Relaxed surfaces of TiTa2 (P-3m1)

Miller indices refer to the conventional cell with roughly a = 4.6 Å, c = 2.8 Å. A slab's termination, or an adsorbate's site, needn't be the most stable one. Unless it was free, the lattice is the bulk crystal's, which may come from another functional.

A (01-11) slab (20 Ta and 10 Ti atoms), relaxed in r2SCAN+rVV10:
30
Lattice="4.6194 0 0 0 9.8307 0 0 0 24.2768" pbc="T T F"
Ti 2.31 4.892 7.504
Ti 0 9.808 7.504
Ta 2.31 1.594 7.624
Ta 0 6.51 7.624
Ta 0 3.195 7.658
Ta 2.31 8.111 7.658
Ta 0 1.569 9.824
Ti 2.31 3.242 9.802
Ta 0 4.874 9.795
Ta 2.31 6.485 9.824
Ti 0 8.157 9.802
Ta 2.31 9.789 9.795
Ti 2.31 1.597 12.138
Ta 0 3.243 12.078
Ti 0 6.512 12.138
Ta 2.31 8.159 12.078
Ta 2.31 4.865 12.199
Ta 0 9.78 12.199
Ta 0 1.624 14.452
Ta 2.31 3.234 14.482
Ti 0 4.867 14.475
Ta 2.31 6.539 14.452
Ta 0 8.15 14.482
Ti 2.31 9.782 14.475
Ta 2.31 4.913 16.618
Ta 0 9.829 16.618
Ta 2.31 1.599 16.652
Ta 0 6.514 16.652
Ti 0 3.216 16.773
Ti 2.31 8.131 16.773

A (11-20) slab (20 Ta and 10 Ti atoms), relaxed in r2SCAN+rVV10:
30
Lattice="5.7119 0 0 0 8.001 0 0 0 24.1388" pbc="T T F"
Ta 1.843 2.705 7.539
Ta 4.699 2.705 7.539
Ta 1.012 5.296 7.539
Ta 3.868 5.296 7.539
Ti 0 0 7.576
Ti 2.856 0 7.576
Ta 0.986 1.343 9.739
Ta 3.842 1.343 9.739
Ta 1.87 6.658 9.739
Ta 4.726 6.658 9.739
Ti 0 4.001 9.75
Ti 2.856 4.001 9.75
Ti 0 0 12.069
Ti 2.856 0 12.069
Ta 1.847 2.654 12.069
Ta 4.703 2.654 12.069
Ta 1.009 5.347 12.069
Ta 3.865 5.347 12.069
Ta 0.986 1.343 14.4
Ta 3.842 1.343 14.4
Ti 0 4.001 14.388
Ti 2.856 4.001 14.388
Ta 1.87 6.658 14.4
Ta 4.726 6.658 14.4
Ti 0 0 16.563
Ti 2.856 0 16.563
Ta 1.843 2.705 16.6
Ta 4.699 2.705 16.6
Ta 1.012 5.296 16.6
Ta 3.868 5.296 16.6

A (10-10) slab (24 Ta and 12 Ti atoms), relaxed in r2SCAN+rVV10:
36
Lattice="5.7119 0 0 0 9.2388 0 0 0 26.9015" pbc="T T F"
Ti 0.071 0.005 7.747
Ti 2.927 0.005 7.747
Ta 1.042 2.235 8.847
Ta 3.898 2.235 8.847
Ta 1.062 7.013 8.836
Ta 3.918 7.013 8.837
Ta 1.84 4.62 10.06
Ta 4.696 4.62 10.06
Ta 1.899 0.002 10.231
Ta 4.755 0.002 10.231
Ti 2.817 2.355 11.426
Ti 5.673 2.355 11.426
Ti 0.014 6.879 11.413
Ti 2.869 6.879 11.413
Ta 1.003 4.594 12.741
Ta 3.859 4.594 12.741
Ta 0.977 0.025 12.846
Ta 3.833 0.025 12.846
Ta 1.879 6.904 14.055
Ta 4.734 6.904 14.055
Ta 1.853 2.335 14.161
Ta 4.709 2.335 14.161
Ti 2.842 0.05 15.488
Ti 5.698 0.05 15.488
Ti 0.039 4.574 15.476
Ti 2.894 4.574 15.476
Ta 0.957 6.927 16.67
Ta 3.813 6.927 16.67
Ta 1.016 2.309 16.841
Ta 3.872 2.309 16.841
Ta 1.814 4.694 18.055
Ta 4.67 4.694 18.055
Ta 1.794 9.155 18.065
Ta 4.65 9.155 18.065
Ti 2.785 6.924 19.155
Ti 5.641 6.924 19.155

A (10-11) slab (20 Ta and 10 Ti atoms), relaxed in r2SCAN+rVV10:
30
Lattice="4.6194 0 0 0 9.8307 0 0 0 25.668" pbc="T T F"
Ta 0 2.9 7.673
Ta 2.31 7.815 7.673
Ti 0 0.091 8.237
Ti 2.31 5.006 8.237
Ta 2.31 2.265 8.934
Ta 0 7.18 8.934
Ta 0 4.469 9.782
Ta 2.31 9.384 9.782
Ti 0 1.759 10.416
Ti 2.31 6.674 10.416
Ta 2.31 3.892 11.268
Ta 0 8.807 11.268
Ta 2.31 1.209 12.087
Ta 0 6.124 12.087
Ti 0 3.319 12.834
Ti 2.31 8.234 12.834
Ta 0 0.513 13.581
Ta 2.31 5.429 13.581
Ta 2.31 2.745 14.4
Ta 0 7.661 14.4
Ti 0 4.879 15.252
Ti 2.31 9.794 15.252
Ta 0 2.168 15.886
Ta 2.31 7.084 15.886
Ta 2.31 4.373 16.734
Ta 0 9.288 16.734
Ti 2.31 1.631 17.431
Ti 0 6.547 17.431
Ta 0 3.738 17.995
Ta 2.31 8.653 17.995

A (20-21) slab (16 Ta and 8 Ti atoms), relaxed in r2SCAN+rVV10:
24
Lattice="4.6194 0 0 2.3097 6.9735 0 0 0 26.4245" pbc="T T F"
Ta 4.619 0.142 7.647
Ti 4.619 4.754 7.592
Ta 2.31 2.379 7.652
Ta 4.619 2.406 9.083
Ta 2.31 4.774 9.055
Ti 2.31 0.076 9.165
Ta 4.619 0.103 10.73
Ti 2.31 2.444 10.702
Ta 4.619 4.697 10.72
Ta 2.31 0.053 12.355
Ta 4.619 2.46 12.416
Ti 2.31 4.703 12.43
Ti 4.619 0.108 13.995
Ta 2.31 2.352 14.009
Ta 4.619 4.758 14.07
Ta 2.31 0.114 15.704
Ti 4.619 2.367 15.722
Ta 2.31 4.708 15.695
Ta 2.31 2.406 17.342
Ti 4.619 4.736 17.259
Ta 4.619 0.037 17.37
Ti 2.31 0.057 18.833
Ta 4.619 2.433 18.772
Ta 2.31 4.669 18.777

A (21-30) slab (56 Ta and 28 Ti atoms), relaxed in r2SCAN+rVV10:
84
Lattice="5.7119 0 0 0 24.4435 0 0 0 25.4843" pbc="T T F"
Ti 0.075 24.384 7.708
Ti 2.931 24.384 7.708
Ta 1.06 21.88 8.063
Ta 3.916 21.88 8.063
Ta 1.034 9.513 8.162
Ta 3.89 9.513 8.162
Ta 1.814 19.314 8.527
Ta 4.67 19.314 8.527
Ta 1.876 7.023 8.57
Ta 4.732 7.023 8.57
Ti 2.815 4.445 9.06
Ti 5.671 4.445 9.06
Ti 2.764 16.604 9.051
Ti 5.62 16.604 9.051
Ta 1.066 1.73 9.496
Ta 3.922 1.73 9.496
Ta 0.972 14.013 9.505
Ta 3.828 14.013 9.505
Ta 1.95 11.363 9.918
Ta 4.806 11.363 9.918
Ta 1.907 23.577 10.05
Ta 4.763 23.577 10.05
Ti 2.825 8.731 10.504
Ti 5.681 8.731 10.504
Ti 0.046 20.95 10.464
Ti 2.902 20.95 10.464
Ta 0.972 18.308 10.904
Ta 3.828 18.308 10.904
Ta 0.958 6.12 11.002
Ta 3.814 6.12 11.002
Ta 1.845 3.487 11.44
Ta 4.701 3.487 11.44
Ta 1.837 15.686 11.474
Ta 4.693 15.686 11.474
Ti 2.811 13.093 11.913
Ti 5.667 13.093 11.913
Ti 0.008 0.905 12.038
Ti 2.864 0.905 12.038
Ta 0.994 10.498 12.476
Ta 3.85 10.498 12.476
Ta 1.008 22.717 12.545
Ta 3.864 22.717 12.545
Ta 1.848 20.059 12.939
Ta 4.704 20.059 12.939
Ta 1.862 7.835 13.008
Ta 4.718 7.835 13.008
Ti 2.848 17.428 13.447
Ti 5.704 17.428 13.447
Ti 0.045 5.24 13.571
Ti 2.901 5.24 13.571
Ta 1.019 2.647 14.011
Ta 3.875 2.647 14.011
Ta 1.011 14.846 14.044
Ta 3.867 14.846 14.044
Ta 1.898 12.212 14.482
Ta 4.754 12.212 14.482
Ta 1.884 0.024 14.581
Ta 4.74 0.024 14.581
Ti 0.031 9.601 14.98
Ti 2.887 9.601 14.98
Ti 2.81 21.826 15.021
Ti 5.666 21.826 15.021
Ta 0.949 19.199 15.434
Ta 3.805 19.199 15.434
Ta 0.906 6.969 15.567
Ta 3.762 6.969 15.567
Ta 1.884 4.32 15.979
Ta 4.74 4.32 15.979
Ta 1.79 16.603 15.989
Ta 4.646 16.603 15.989
Ti 0.092 1.729 16.433
Ti 2.948 1.729 16.433
Ti 0.041 13.887 16.424
Ti 2.897 13.887 16.424
Ta 0.98 11.31 16.914
Ta 3.836 11.31 16.914
Ta 1.042 23.462 16.958
Ta 3.898 23.462 16.958
Ta 1.822 8.82 17.322
Ta 4.678 8.82 17.322
Ta 1.796 20.897 17.422
Ta 4.652 20.897 17.422
Ti 2.781 18.392 17.776
Ti 5.637 18.392 17.776

A (01-12) slab (32 Ta and 16 Ti atoms), relaxed in r2SCAN+rVV10:
48
Lattice="4.6194 0 0 0 16.9909 0 0 0 25.6589" pbc="T T F"
Ti 0 0.945 7.693
Ta 2.31 16.235 8.126
Ta 2.31 7.778 8.186
Ta 0 6.197 8.542
Ta 0 14.784 8.455
Ti 2.31 4.71 8.741
Ti 2.31 13.201 8.865
Ta 0 3.174 9.391
Ta 0 11.571 9.378
Ta 2.31 1.575 9.579
Ta 2.31 10.067 9.744
Ti 0 8.5 10.044
Ti 0 0 10.134
Ta 2.31 6.883 10.645
Ta 2.31 15.372 10.658
Ta 0 13.779 11.006
Ta 0 5.324 11.097
Ti 2.31 3.696 11.45
Ti 2.31 12.189 11.455
Ta 0 2.165 11.971
Ta 0 10.646 11.968
Ta 2.31 0.62 12.362
Ta 2.31 9.118 12.388
Ti 0 7.558 12.841
Ti 0 16.008 12.818
Ta 2.31 5.956 13.297
Ta 2.31 14.448 13.271
Ta 0 4.41 13.687
Ta 0 12.92 13.691
Ti 2.31 2.879 14.209
Ti 2.31 11.377 14.204
Ta 0 1.251 14.562
Ta 0 9.787 14.653
Ta 2.31 8.194 15.001
Ta 2.31 16.683 15.014
Ti 0 6.575 15.524
Ti 0 15.066 15.615
Ta 2.31 13.499 15.915
Ta 2.31 5 16.081
Ta 0 3.401 16.268
Ta 0 11.994 16.281
Ti 2.31 10.365 16.794
Ti 2.31 1.865 16.918
Ta 0 0.379 17.118
Ta 0 8.782 17.204
Ta 2.31 7.332 17.533
Ta 2.31 15.789 17.473
Ti 0 5.63 17.966
